Relaxed point defects in SiC (P63mc)

Each is one defect in a periodic cell, named by the atoms that it adds and removes. Nearby atoms may have rearranged, and its site needn't be the most stable one. Unless it was free, the lattice is the bulk crystal's, which may come from another functional.

O in place of one Si atom (C32OSi31, charge +2), loosely relaxed in r2SCAN:
64
Lattice="7.6885 2.6634 -5.0481 -1.5377 7.9901 -5.0481 7.6885 2.6634 5.0481" pbc="T T T"
C 4.614 9.749 -8.177
C 7.681 9.767 -8.168
Si 3.061 8.874 -7.551
Si 6.162 8.861 -7.537
C 4.603 6.214 -5.66
C 3.059 8.877 -5.661
C 9.22 8.869 -5.654
C 10.734 11.541 -5.668
C 7.764 6.083 -5.59
C 6.181 8.819 -5.65
Si 4.627 9.738 -5.052
Si 4.57 4.481 -4.997
O 7.952 4.584 -4.998
Si 6.152 7.039 -4.995
Si -0.053 7.14 -4.995
Si 3.065 7.114 -5.017
Si 9.276 7.104 -5.001
Si 7.692 9.761 -5.018
Si 10.769 9.752 -5.018
Si 12.301 12.369 -4.998
C 7.737 4.467 -3.157
C 12.287 7.111 -3.155
C 4.609 9.742 -3.158
C 1.525 4.429 -3.118
C 4.609 4.446 -3.132
C 10.777 4.452 -3.126
C 3.07 7.092 -3.127
C 6.149 7.1 -3.12
C 9.235 7.128 -3.122
C 7.683 9.79 -3.107
C 10.765 9.772 -3.13
C 13.857 9.753 -3.108
Si 6.138 3.537 -2.566
Si 0.006 3.508 -2.494
Si 9.271 3.538 -2.515
Si 3.073 3.553 -2.5
Si 1.532 6.209 -2.5
Si 4.611 6.22 -2.491
Si 10.762 6.224 -2.51
Si 7.702 6.264 -2.518
Si 3.073 8.868 -2.517
Si 6.149 8.881 -2.51
Si 9.223 8.905 -2.495
Si 12.3 8.879 -2.508
C 13.571 6.063 -0.704
C 6.182 3.542 -0.649
C 9.215 3.549 -0.618
C 3.102 3.568 -0.611
C 4.627 6.219 -0.603
C 7.704 6.206 -0.618
C 10.749 6.213 -0.616
C 6.147 8.879 -0.609
C 9.192 8.93 -0.599
C 1.461 1.021 -0.543
Si 3.099 1.822 0.043
Si 4.635 4.448 0
Si 7.688 4.434 0.011
Si 10.746 4.439 0.029
Si 6.16 7.101 0.031
Si 9.208 7.138 0.034
C 7.661 4.425 1.921
C 10.744 4.443 1.926
Si 6.11 3.524 2.478
Si 9.191 3.58 2.552

O in place of one Si atom (C32OSi31), loosely relaxed in r2SCAN:
64
Lattice="7.6885 2.6634 -5.0481 -1.5377 7.9901 -5.0481 7.6885 2.6634 5.0481" pbc="T T T"
C 4.606 9.748 -8.193
C 7.693 9.741 -8.167
Si 3.062 8.877 -7.557
Si 6.146 8.866 -7.556
C 4.601 6.222 -5.675
C 7.694 6.426 -5.726
C 3.054 8.884 -5.664
C 6.135 8.885 -5.665
C 9.231 8.893 -5.663
C 10.753 11.532 -5.662
Si 4.607 4.453 -5.037
Si -0.02 7.081 -5.001
Si 3.067 7.107 -5.036
Si 6.137 7.103 -5.039
Si 9.238 7.113 -5.033
Si 4.603 9.774 -5.049
Si 7.682 9.769 -5.027
Si 10.768 9.764 -5.033
Si 12.3 12.412 -5.031
O 7.956 4.272 -4.838
C 1.544 4.436 -3.158
C 7.781 4.383 -3.231
C 6.151 7.097 -3.15
C 12.298 7.11 -3.162
C 4.618 9.763 -3.156
C 13.83 9.766 -3.164
C 4.618 4.441 -3.149
C 10.786 4.447 -3.119
C 3.075 7.103 -3.142
C 9.238 7.117 -3.147
C 7.681 9.788 -3.116
C 10.759 9.768 -3.137
Si 6.168 3.538 -2.58
Si 7.708 6.205 -2.584
Si 9.278 3.521 -2.501
Si -0.008 3.566 -2.514
Si 3.076 3.551 -2.515
Si 1.545 6.201 -2.508
Si 4.615 6.214 -2.521
Si 10.772 6.224 -2.509
Si 3.09 8.879 -2.508
Si 6.152 8.877 -2.515
Si 9.22 8.89 -2.51
Si 12.301 8.879 -2.522
C 6.168 3.564 -0.654
C 13.667 6.106 -0.674
C 7.687 6.193 -0.656
C 3.08 3.558 -0.619
C 9.225 3.552 -0.613
C 4.609 6.217 -0.63
C 10.753 6.224 -0.617
C 6.148 8.87 -0.619
C 9.212 8.892 -0.616
C 1.49 0.913 -0.474
Si 3.08 1.804 0.047
Si 4.621 4.449 -0.008
Si 7.69 4.438 0.007
Si 10.757 4.442 0.021
Si 6.147 7.09 -0.009
Si 9.215 7.106 -0.002
C 10.741 4.434 1.933
C 7.668 4.452 1.919
Si 6.136 3.552 2.535
Si 9.175 3.58 2.591

O in place of one Si atom (C32OSi31, charge -2), loosely relaxed in r2SCAN:
64
Lattice="7.6885 2.6634 -5.0481 -1.5377 7.9901 -5.0481 7.6885 2.6634 5.0481" pbc="T T T"
C 4.606 9.758 -8.166
C 7.675 9.785 -8.162
Si 3.074 8.882 -7.544
Si 6.146 8.877 -7.539
C 7.833 6.094 -5.702
C 4.599 6.193 -5.638
C 6.183 8.807 -5.64
C 3.076 8.869 -5.645
C 9.224 8.856 -5.644
C 10.745 11.496 -5.633
O 8.144 4.693 -5.234
Si 6.198 6.98 -5.008
Si 3.068 7.103 -5.013
Si 9.257 7.092 -5.006
Si -0.083 7.211 -5.01
Si 4.624 9.728 -5.006
Si 7.697 9.743 -5.005
Si 10.756 9.746 -5.014
Si 12.268 12.462 -5.03
C 4.609 4.434 -3.122
C 10.762 4.444 -3.109
C 1.536 4.452 -3.126
C 3.069 7.098 -3.116
C 6.157 7.085 -3.115
C 9.213 7.103 -3.112
C 12.284 7.114 -3.128
C 4.615 9.738 -3.131
C 7.678 9.762 -3.113
C 10.753 9.76 -3.114
C 13.827 9.768 -3.11
C 7.678 4.435 -2.802
Si 3.082 3.563 -2.496
Si 6.173 3.557 -2.49
Si 9.191 3.574 -2.462
Si 1.524 6.218 -2.495
Si 4.616 6.2 -2.497
Si 7.682 6.173 -2.461
Si 10.757 6.221 -2.475
Si 3.075 8.878 -2.474
Si 6.14 8.868 -2.49
Si 9.209 8.881 -2.486
Si 12.295 8.868 -2.483
C 1.516 1.071 -0.656
C 13.613 6.088 -0.685
C 6.124 3.502 -0.566
C 9.255 3.516 -0.557
C 3.104 3.57 -0.596
C 4.618 6.212 -0.595
C 10.694 6.239 -0.586
C 7.661 6.257 -0.557
C 6.128 8.896 -0.592
C 9.174 8.946 -0.59
Si 3.103 1.81 0.042
Si 4.629 4.434 0.045
Si 7.676 4.43 -0.042
Si 10.763 4.44 0.032
Si 6.14 7.123 0.044
Si 9.18 7.141 0.039
Si 12.301 7.057 0.016
C 7.658 4.426 1.886
C 10.769 4.452 1.921
Si 9.203 3.58 2.503
Si 7.695 6.185 2.507
Si 6.118 3.529 2.594

O in place of one Si atom (C32OSi31, charge -4), loosely relaxed in r2SCAN:
64
Lattice="7.6885 2.6634 -5.0481 -1.5377 7.9901 -5.0481 7.6885 2.6634 5.0481" pbc="T T T"
C 4.589 9.749 -8.193
C 7.682 9.732 -8.187
Si 6.129 8.879 -7.57
Si 3.056 8.871 -7.541
C 7.593 6.429 -5.775
C 4.554 6.199 -5.663
C 6.119 8.907 -5.674
C 10.767 11.503 -5.655
C 3.094 8.862 -5.646
C 9.249 8.851 -5.65
Si 6.075 7.129 -5.062
Si 12.293 12.481 -5.058
Si 9.165 7.005 -4.999
Si 3.032 7.083 -5.035
Si 7.704 9.721 -5.03
Si 10.746 9.749 -5.035
Si 4.588 9.761 -5.015
O 8.188 5.501 -4.827
C 1.526 4.412 -3.155
C 6.131 7.073 -3.164
C 7.666 9.717 -3.154
C 4.59 4.418 -3.143
C 10.747 4.419 -3.144
C 3.054 7.082 -3.132
C 9.225 7.121 -3.105
C 12.271 7.1 -3.138
C 4.606 9.736 -3.136
C 10.737 9.76 -3.13
C 13.802 9.76 -3.149
C 7.67 4.365 -2.674
Si 7.691 6.144 -2.563
Si 3.056 3.531 -2.512
Si 6.139 3.529 -2.484
Si 9.203 3.521 -2.486
Si 1.52 6.176 -2.492
Si 4.601 6.183 -2.521
Si 10.742 6.196 -2.5
Si 3.061 8.869 -2.5
Si 6.14 8.852 -2.51
Si 9.201 8.868 -2.477
Si 12.272 8.862 -2.505
C 1.756 0.709 -0.736
C 13.685 6.139 -0.677
C 3.049 3.532 -0.624
C 6.053 3.506 -0.573
C 9.284 3.487 -0.575
C 4.599 6.194 -0.618
C 7.656 6.245 -0.609
C 10.721 6.179 -0.609
C 9.217 8.818 -0.591
C 6.131 8.863 -0.617
Si 7.668 4.409 -0.137
Si 3.016 1.728 -0.016
Si 4.566 4.415 0.027
Si 10.775 4.41 0.023
Si 6.134 7.098 0.006
Si 9.203 7.065 0.011
Si 12.316 7.056 -0.008
Si 7.682 9.774 -0.009
C 7.676 4.406 1.854
C 10.763 4.433 1.901
Si 7.664 6.169 2.494
Si 6.146 3.543 2.586
Si 9.22 3.517 2.563

O in place of one Si atom (C32OSi31, charge -3, atomic moments summing to 0.6 μB), loosely relaxed in r2SCAN:
64
Lattice="7.6885 2.6634 -5.0481 -1.5377 7.9901 -5.0481 7.6885 2.6634 5.0481" pbc="T T T"
C 7.686 9.744 -8.164
C 4.6 9.757 -8.175
Si 3.07 8.876 -7.533
Si 6.137 8.879 -7.548
C 7.643 6.387 -5.728
C 6.141 8.884 -5.653
C 4.572 6.2 -5.645
C 3.097 8.871 -5.637
C 9.252 8.867 -5.635
C 10.766 11.508 -5.639
O 8.236 5.314 -4.969
Si 9.19 7.036 -5.005
Si -0.009 7.102 -5.022
Si 3.049 7.091 -5.022
Si 6.102 7.103 -5.022
Si 7.704 9.733 -5.016
Si 4.609 9.76 -5.007
Si 10.755 9.756 -5.019
Si 12.292 12.481 -5.04
C 1.532 4.427 -3.134
C 4.597 4.426 -3.127
C 10.756 4.428 -3.122
C 3.062 7.091 -3.122
C 6.138 7.083 -3.127
C 9.208 7.102 -3.111
C 12.279 7.105 -3.128
C 4.613 9.747 -3.125
C 7.675 9.735 -3.135
C 10.746 9.761 -3.116
C 13.809 9.768 -3.133
C 7.678 4.402 -2.817
Si 3.067 3.541 -2.497
Si 6.152 3.543 -2.494
Si 9.202 3.541 -2.489
Si 1.531 6.195 -2.477
Si 4.604 6.193 -2.503
Si 7.683 6.164 -2.495
Si 10.747 6.203 -2.488
Si 3.071 8.874 -2.484
Si 6.143 8.865 -2.493
Si 9.208 8.864 -2.481
Si 12.282 8.867 -2.488
C 1.766 0.728 -0.697
C 13.684 6.135 -0.658
C 3.073 3.549 -0.609
C 6.112 3.528 -0.567
C 9.251 3.514 -0.57
C 4.607 6.202 -0.602
C 7.661 6.227 -0.574
C 10.722 6.197 -0.595
C 9.218 8.836 -0.589
C 6.137 8.87 -0.599
Si 3.045 1.762 0.018
Si 4.594 4.428 0.036
Si 7.679 4.42 -0.002
Si 10.772 4.422 0.03
Si 6.133 7.104 0.025
Si 9.209 7.079 0.029
Si 12.321 7.059 0.007
C 7.679 4.423 1.922
C 10.768 4.438 1.915
Si 7.668 6.203 2.519
Si 6.134 3.542 2.614
Si 9.229 3.532 2.571

O in place of one Si atom (C32OSi31, charge -1, atomic moments summing to 0.6 μB), loosely relaxed in r2SCAN:
64
Lattice="7.6885 2.6634 -5.0481 -1.5377 7.9901 -5.0481 7.6885 2.6634 5.0481" pbc="T T T"
C 4.605 9.75 -8.167
C 7.674 9.78 -8.165
Si 3.07 8.877 -7.544
Si 6.146 8.869 -7.539
C 7.822 6.095 -5.674
C 4.601 6.197 -5.64
C 6.181 8.811 -5.643
C 3.071 8.875 -5.647
C 9.217 8.857 -5.646
C 10.742 11.502 -5.638
O 8.064 4.639 -5.232
Si 4.606 4.408 -5.024
Si 6.189 6.994 -5.009
Si 3.067 7.107 -5.014
Si 9.263 7.093 -5.003
Si -0.077 7.195 -5.01
Si 4.626 9.733 -5.014
Si 7.69 9.748 -5.008
Si 10.755 9.746 -5.015
Si 12.272 12.442 -5.023
C 1.533 4.448 -3.125
C 4.603 4.438 -3.123
C 10.766 4.449 -3.109
C 3.067 7.101 -3.119
C 6.153 7.089 -3.117
C 9.221 7.107 -3.11
C 12.293 7.109 -3.132
C 4.613 9.746 -3.135
C 7.68 9.771 -3.111
C 10.757 9.76 -3.115
C 13.837 9.761 -3.11
C 7.682 4.438 -2.864
Si 6.146 3.543 -2.51
Si 3.077 3.561 -2.496
Si 9.223 3.558 -2.471
Si 1.526 6.216 -2.497
Si 4.61 6.206 -2.496
Si 7.685 6.21 -2.472
Si 10.763 6.226 -2.477
Si 3.077 8.877 -2.48
Si 6.141 8.875 -2.493
Si 9.213 8.887 -2.486
Si 12.298 8.867 -2.486
C 13.634 6.096 -0.66
C 1.505 1.064 -0.627
C 6.151 3.52 -0.587
C 9.234 3.534 -0.567
C 3.109 3.573 -0.597
C 4.617 6.216 -0.598
C 7.668 6.227 -0.568
C 10.707 6.238 -0.589
C 6.132 8.887 -0.595
C 9.178 8.938 -0.591
Si 3.101 1.816 0.045
Si 4.635 4.441 0.037
Si 7.68 4.43 0.019
Si 10.762 4.445 0.029
Si 6.143 7.113 0.039
Si 9.186 7.135 0.036
C 7.664 4.427 1.915
C 10.765 4.45 1.921
Si 9.209 3.579 2.523
Si 7.698 6.188 2.526
Si 6.125 3.532 2.59

O in place of one Si atom (C32OSi31, charge +1, atomic moments summing to 0.5 μB), loosely relaxed in r2SCAN:
64
Lattice="7.6885 2.6634 -5.0481 -1.5377 7.9901 -5.0481 7.6885 2.6634 5.0481" pbc="T T T"
C 4.616 9.747 -8.193
C 7.681 9.766 -8.167
Si 3.066 8.876 -7.56
Si 6.156 8.861 -7.546
C 4.604 6.204 -5.66
C 6.179 8.821 -5.655
C 3.065 8.874 -5.667
C 9.211 8.859 -5.655
C 10.737 11.514 -5.661
C 7.769 6.103 -5.573
Si 4.628 9.742 -5.057
Si 4.571 4.443 -5.03
Si 6.145 7.037 -4.996
Si -0.057 7.129 -4.995
Si 3.068 7.106 -5.024
Si 9.28 7.106 -4.998
Si 10.755 9.747 -5.025
Si 7.686 9.761 -5.023
Si 12.28 12.385 -5.03
O 7.997 4.623 -4.908
C 7.764 4.485 -3.247
C 12.298 7.105 -3.162
C 4.613 9.75 -3.165
C 1.523 4.428 -3.117
C 4.608 4.445 -3.147
C 10.788 4.455 -3.125
C 3.069 7.093 -3.132
C 6.148 7.102 -3.121
C 9.243 7.13 -3.12
C 13.856 9.749 -3.111
C 7.682 9.788 -3.109
C 10.766 9.767 -3.131
Si 6.154 3.545 -2.605
Si 9.273 3.547 -2.523
Si 3.079 3.551 -2.508
Si 1.533 6.205 -2.502
Si 4.61 6.214 -2.5
Si 10.771 6.228 -2.497
Si 7.706 6.261 -2.524
Si 3.084 8.868 -2.508
Si 6.144 8.885 -2.506
Si 9.225 8.904 -2.495
Si 12.302 8.87 -2.509
C 6.187 3.544 -0.672
C 13.605 6.075 -0.7
C 9.213 3.549 -0.625
C 3.104 3.565 -0.614
C 4.615 6.217 -0.609
C 7.681 6.201 -0.625
C 10.727 6.225 -0.605
C 6.141 8.875 -0.607
C 9.191 8.922 -0.598
C 1.493 1.004 -0.533
Si 3.115 1.82 0.044
Si 4.638 4.444 -0.005
Si 7.688 4.433 0.004
Si 10.749 4.439 0.016
Si 6.151 7.093 0.021
Si 9.194 7.116 0.024
C 7.661 4.422 1.912
C 10.746 4.439 1.923
Si 6.122 3.528 2.513
Si 9.187 3.583 2.552
Si 7.695 6.161 2.557

O in place of one Si atom (C32OSi31, charge +1, atomic moments summing to 0.5 μB), loosely relaxed in HSE06:
64
Lattice="7.6885 2.6634 -5.0481 -1.5377 7.9901 -5.0481 7.6885 2.6634 5.0481" pbc="T T T"
C 4.616 9.75 -8.19
C 7.682 9.767 -8.168
Si 3.067 8.877 -7.559
Si 6.157 8.862 -7.545
C 4.603 6.205 -5.659
C 6.179 8.818 -5.653
C 3.068 8.875 -5.664
C 9.214 8.863 -5.653
C 10.737 11.514 -5.66
C 7.771 6.098 -5.572
Si 4.632 9.743 -5.058
Si 4.567 4.443 -5.03
Si 6.149 7.035 -5.001
Si -0.059 7.131 -4.996
Si 3.066 7.106 -5.023
Si 9.275 7.108 -5.002
Si 10.759 9.748 -5.025
Si 7.685 9.761 -5.024
Si 12.28 12.381 -5.029
O 8.008 4.622 -4.903
C 7.764 4.482 -3.249
C 12.295 7.108 -3.164
C 4.616 9.749 -3.166
C 1.52 4.427 -3.117
C 4.61 4.444 -3.146
C 10.786 4.452 -3.125
C 3.069 7.095 -3.13
C 6.15 7.098 -3.124
C 9.241 7.127 -3.121
C 13.856 9.75 -3.111
C 7.683 9.788 -3.11
C 10.764 9.769 -3.13
Si 6.157 3.547 -2.601
Si 0.005 3.501 -2.489
Si 9.271 3.548 -2.521
Si 3.077 3.553 -2.509
Si 1.533 6.204 -2.502
Si 4.61 6.214 -2.501
Si 10.77 6.227 -2.497
Si 7.706 6.255 -2.522
Si 3.086 8.871 -2.507
Si 6.147 8.881 -2.509
Si 9.226 8.903 -2.495
Si 12.301 8.873 -2.509
C 6.185 3.543 -0.671
C 13.598 6.07 -0.703
C 3.1 3.563 -0.613
C 9.218 3.55 -0.623
C 4.617 6.216 -0.609
C 7.683 6.201 -0.623
C 10.722 6.228 -0.605
C 6.141 8.874 -0.609
C 9.189 8.926 -0.598
C 1.493 1.005 -0.534
Si 3.115 1.816 0.043
Si 4.637 4.442 -0.008
Si 7.688 4.431 0.002
Si 10.751 4.443 0.017
Si 6.153 7.093 0.021
Si 9.194 7.122 0.025
C 7.66 4.423 1.914
C 10.745 4.44 1.925
Si 6.116 3.527 2.508
Si 9.189 3.582 2.55

O in place of one Si atom (C32OSi31), loosely relaxed in HSE06:
64
Lattice="7.6885 2.6634 -5.0481 -1.5377 7.9901 -5.0481 7.6885 2.6634 5.0481" pbc="T T T"
C 7.694 9.743 -8.167
C 4.609 9.751 -8.194
Si 3.064 8.878 -7.559
Si 6.148 8.867 -7.555
C 4.599 6.224 -5.675
C 7.689 6.43 -5.73
C 3.058 8.885 -5.665
C 6.135 8.887 -5.663
C 9.23 8.891 -5.663
C 10.755 11.533 -5.663
Si 4.603 9.777 -5.052
Si 4.6 4.456 -5.037
Si -0.015 7.083 -5.002
Si 3.064 7.109 -5.038
Si 6.132 7.107 -5.038
Si 9.239 7.11 -5.034
Si 7.683 9.767 -5.025
Si 10.767 9.765 -5.034
Si 12.303 12.413 -5.032
O 7.955 4.272 -4.833
C 1.544 4.433 -3.159
C 7.786 4.38 -3.234
C 12.295 7.112 -3.163
C 4.621 9.764 -3.159
C 13.828 9.767 -3.164
C 4.622 4.441 -3.148
C 10.785 4.445 -3.119
C 3.072 7.104 -3.143
C 6.154 7.094 -3.148
C 9.236 7.113 -3.147
C 7.681 9.789 -3.113
C 10.758 9.769 -3.138
Si 6.174 3.54 -2.579
Si 7.709 6.198 -2.582
Si 9.276 3.521 -2.494
Si -0.009 3.568 -2.519
Si 3.078 3.551 -2.515
Si 1.544 6.198 -2.509
Si 4.613 6.215 -2.522
Si 10.772 6.222 -2.508
Si 3.092 8.881 -2.509
Si 6.152 8.876 -2.515
Si 9.22 8.887 -2.512
Si 12.298 8.88 -2.523
C 6.168 3.566 -0.655
C 13.66 6.108 -0.68
C 7.686 6.192 -0.656
C 3.08 3.554 -0.618
C 9.228 3.55 -0.604
C 4.608 6.218 -0.631
C 10.751 6.223 -0.616
C 6.151 8.871 -0.618
C 9.212 8.888 -0.618
C 1.487 0.914 -0.466
Si 3.081 1.798 0.046
Si 4.621 4.448 -0.01
Si 7.69 4.438 0.008
Si 10.761 4.443 0.023
Si 6.147 7.09 -0.01
Si 9.213 7.104 -0.003
C 10.74 4.434 1.935
C 7.672 4.45 1.923
Si 6.133 3.552 2.526
Si 9.179 3.578 2.6

O in place of one Si atom (C32OSi31, charge -1, atomic moments summing to 0.6 μB), loosely relaxed in HSE06:
64
Lattice="7.6885 2.6634 -5.0481 -1.5377 7.9901 -5.0481 7.6885 2.6634 5.0481" pbc="T T T"
C 4.603 9.75 -8.169
C 7.675 9.782 -8.168
Si 3.07 8.875 -7.546
Si 6.145 8.872 -7.542
C 7.829 6.088 -5.676
C 4.603 6.195 -5.64
C 6.183 8.808 -5.643
C 3.075 8.874 -5.647
C 9.216 8.855 -5.645
C 10.738 11.492 -5.638
O 8.106 4.667 -5.196
Si 6.193 6.99 -5.017
Si 3.07 7.104 -5.016
Si 9.26 7.093 -5.007
Si -0.077 7.201 -5.016
Si 4.63 9.728 -5.016
Si 7.691 9.745 -5.007
Si 10.752 9.744 -5.018
Si 12.263 12.447 -5.033
C 1.531 4.449 -3.126
C 4.6 4.436 -3.125
C 10.768 4.448 -3.109
C 3.069 7.099 -3.119
C 6.155 7.088 -3.122
C 9.218 7.108 -3.111
C 12.291 7.113 -3.134
C 4.616 9.744 -3.137
C 7.682 9.772 -3.109
C 10.756 9.759 -3.117
C 13.837 9.763 -3.108
C 7.683 4.436 -2.842
Si 6.13 3.533 -2.508
Si 3.075 3.561 -2.497
Si 9.239 3.551 -2.462
Si 1.528 6.216 -2.497
Si 4.611 6.204 -2.499
Si 7.684 6.225 -2.463
Si 10.765 6.227 -2.476
Si 3.082 8.877 -2.479
Si 6.141 8.876 -2.494
Si 9.215 8.889 -2.486
Si 12.298 8.868 -2.487
C 13.613 6.085 -0.668
C 1.508 1.072 -0.627
C 6.15 3.516 -0.589
C 9.236 3.532 -0.565
C 3.108 3.571 -0.595
C 4.616 6.215 -0.599
C 7.663 6.231 -0.567
C 10.693 6.241 -0.589
C 6.132 8.89 -0.596
C 9.175 8.942 -0.59
Si 3.105 1.812 0.041
Si 4.634 4.441 0.036
Si 7.678 4.431 0.016
Si 10.764 4.448 0.028
Si 6.138 7.117 0.04
Si 9.183 7.139 0.036
Si 12.292 7.062 0.013
C 7.663 4.427 1.912
C 10.766 4.45 1.922
Si 9.21 3.581 2.522
Si 7.698 6.189 2.524
Si 6.118 3.528 2.6

O in place of one Si atom (C32OSi31, charge -2), loosely relaxed in HSE06:
64
Lattice="7.6885 2.6634 -5.0481 -1.5377 7.9901 -5.0481 7.6885 2.6634 5.0481" pbc="T T T"
C 4.604 9.758 -8.166
C 7.673 9.785 -8.163
Si 3.074 8.882 -7.544
Si 6.143 8.877 -7.541
C 7.833 6.092 -5.705
C 4.602 6.195 -5.637
C 6.187 8.805 -5.642
C 3.08 8.871 -5.643
C 9.222 8.853 -5.642
C 10.743 11.489 -5.631
O 8.15 4.697 -5.236
Si 6.201 6.981 -5.01
Si 3.069 7.104 -5.011
Si 9.255 7.089 -5.005
Si -0.081 7.214 -5.011
Si 4.63 9.726 -5.007
Si 7.696 9.742 -5.003
Si 10.755 9.741 -5.012
Si 12.264 12.461 -5.033
C 4.606 4.436 -3.124
C 10.762 4.446 -3.11
C 1.536 4.454 -3.125
C 3.067 7.103 -3.114
C 6.156 7.084 -3.116
C 9.215 7.099 -3.11
C 12.286 7.115 -3.131
C 4.618 9.737 -3.131
C 7.682 9.76 -3.111
C 10.752 9.76 -3.111
C 13.827 9.767 -3.11
C 7.676 4.434 -2.795
Si 3.082 3.564 -2.497
Si 6.168 3.558 -2.489
Si 9.192 3.575 -2.458
Si 1.523 6.221 -2.495
Si 4.614 6.202 -2.499
Si 7.68 6.174 -2.458
Si 10.761 6.222 -2.473
Si 3.076 8.884 -2.473
Si 6.143 8.866 -2.489
Si 9.21 8.877 -2.482
Si 12.294 8.867 -2.483
C 1.515 1.074 -0.659
C 13.608 6.086 -0.69
C 6.123 3.499 -0.566
C 9.259 3.516 -0.552
C 3.103 3.568 -0.595
C 4.617 6.212 -0.596
C 10.687 6.241 -0.584
C 7.659 6.257 -0.553
C 6.129 8.898 -0.591
C 9.176 8.948 -0.587
Si 3.102 1.806 0.04
Si 4.629 4.433 0.041
Si 7.676 4.427 -0.043
Si 10.766 4.443 0.029
Si 6.137 7.125 0.043
Si 9.177 7.144 0.04
Si 12.297 7.057 0.012
C 7.663 4.426 1.885
C 10.77 4.454 1.919
Si 9.207 3.578 2.502
Si 7.695 6.186 2.504
Si 6.118 3.528 2.59

O in place of one Si atom (C32OSi31, charge -3, atomic moments summing to 0.6 μB), loosely relaxed in HSE06:
64
Lattice="7.6885 2.6634 -5.0481 -1.5377 7.9901 -5.0481 7.6885 2.6634 5.0481" pbc="T T T"
C 7.688 9.741 -8.162
C 4.595 9.754 -8.174
Si 6.134 8.879 -7.55
Si 3.063 8.877 -7.529
C 7.644 6.389 -5.73
C 6.142 8.887 -5.655
C 4.57 6.205 -5.64
C 3.098 8.876 -5.632
C 9.26 8.862 -5.63
C 10.768 11.503 -5.636
O 8.238 5.317 -4.974
Si 9.189 7.029 -5.001
Si -0.011 7.098 -5.02
Si 3.044 7.095 -5.02
Si 6.104 7.108 -5.027
Si 7.709 9.728 -5.019
Si 4.612 9.763 -5.01
Si 10.758 9.754 -5.015
Si 12.29 12.481 -5.04
C 1.531 4.427 -3.131
C 4.6 4.428 -3.129
C 10.76 4.429 -3.12
C 3.061 7.095 -3.119
C 6.141 7.079 -3.13
C 9.212 7.104 -3.106
C 12.281 7.108 -3.129
C 4.615 9.748 -3.128
C 7.672 9.733 -3.137
C 10.746 9.762 -3.111
C 13.806 9.768 -3.135
C 7.683 4.398 -2.818
Si 3.07 3.544 -2.499
Si 6.154 3.542 -2.495
Si 9.208 3.538 -2.486
Si 1.533 6.194 -2.473
Si 4.604 6.195 -2.504
Si 7.687 6.161 -2.498
Si 10.752 6.205 -2.486
Si 3.075 8.877 -2.481
Si 6.141 8.86 -2.495
Si 9.205 8.868 -2.478
Si 12.281 8.868 -2.485
C 1.765 0.726 -0.699
C 13.674 6.132 -0.663
C 3.074 3.548 -0.61
C 6.111 3.531 -0.568
C 9.255 3.511 -0.567
C 4.608 6.205 -0.604
C 7.66 6.227 -0.576
C 10.718 6.194 -0.593
C 9.215 8.833 -0.585
C 6.135 8.871 -0.6
Si 3.044 1.762 0.019
Si 4.594 4.431 0.034
Si 7.682 4.42 -0.007
Si 10.776 4.421 0.03
Si 6.133 7.106 0.024
Si 9.207 7.077 0.031
Si 12.315 7.06 0.005
C 7.677 4.425 1.918
C 10.763 4.441 1.916
Si 7.664 6.207 2.517
Si 6.133 3.542 2.61
Si 9.226 3.53 2.566

O in place of one Si atom (C32OSi31, charge -4), loosely relaxed in HSE06:
64
Lattice="7.6885 2.6634 -5.0481 -1.5377 7.9901 -5.0481 7.6885 2.6634 5.0481" pbc="T T T"
C 4.586 9.746 -8.194
C 7.683 9.729 -8.186
Si 6.128 8.877 -7.573
Si 3.054 8.871 -7.539
C 7.591 6.433 -5.778
C 4.552 6.199 -5.66
C 6.119 8.913 -5.676
C 10.77 11.499 -5.652
C 9.255 8.848 -5.647
C 3.093 8.865 -5.643
Si 6.073 7.135 -5.065
Si 12.293 12.481 -5.059
Si 9.159 7.005 -4.994
Si 3.029 7.086 -5.036
Si 7.707 9.715 -5.029
Si 10.749 9.746 -5.035
Si 4.589 9.764 -5.016
O 8.193 5.51 -4.834
C 1.525 4.414 -3.154
C 6.131 7.07 -3.167
C 7.664 9.716 -3.152
C 13.799 9.759 -3.15
C 4.59 4.421 -3.146
C 10.749 4.421 -3.14
C 3.052 7.085 -3.133
C 9.228 7.123 -3.098
C 12.274 7.102 -3.14
C 4.607 9.736 -3.138
C 10.738 9.761 -3.129
C 7.672 4.363 -2.674
Si 7.692 6.144 -2.565
Si 3.057 3.536 -2.511
Si 6.137 3.529 -2.488
Si 9.207 3.518 -2.482
Si 1.521 6.177 -2.489
Si 4.599 6.186 -2.524
Si 10.747 6.198 -2.498
Si 6.138 8.848 -2.512
Si 3.063 8.87 -2.498
Si 9.202 8.872 -2.475
Si 12.271 8.863 -2.503
C 1.762 0.706 -0.737
C 13.679 6.135 -0.684
C 3.046 3.537 -0.624
C 6.056 3.51 -0.575
C 9.284 3.484 -0.571
C 4.6 6.193 -0.62
C 7.652 6.242 -0.612
C 10.717 6.176 -0.605
C 9.217 8.812 -0.588
C 6.131 8.862 -0.618
Si 7.672 4.408 -0.132
Si 3.017 1.733 -0.013
Si 4.566 4.415 0.025
Si 10.777 4.407 0.025
Si 6.134 7.097 0.006
Si 9.199 7.059 0.012
Si 12.313 7.052 -0.012
Si 7.683 9.771 -0.01
C 7.676 4.407 1.855
C 10.761 4.436 1.905
Si 7.661 6.172 2.49
Si 6.145 3.542 2.581
Si 9.219 3.516 2.561
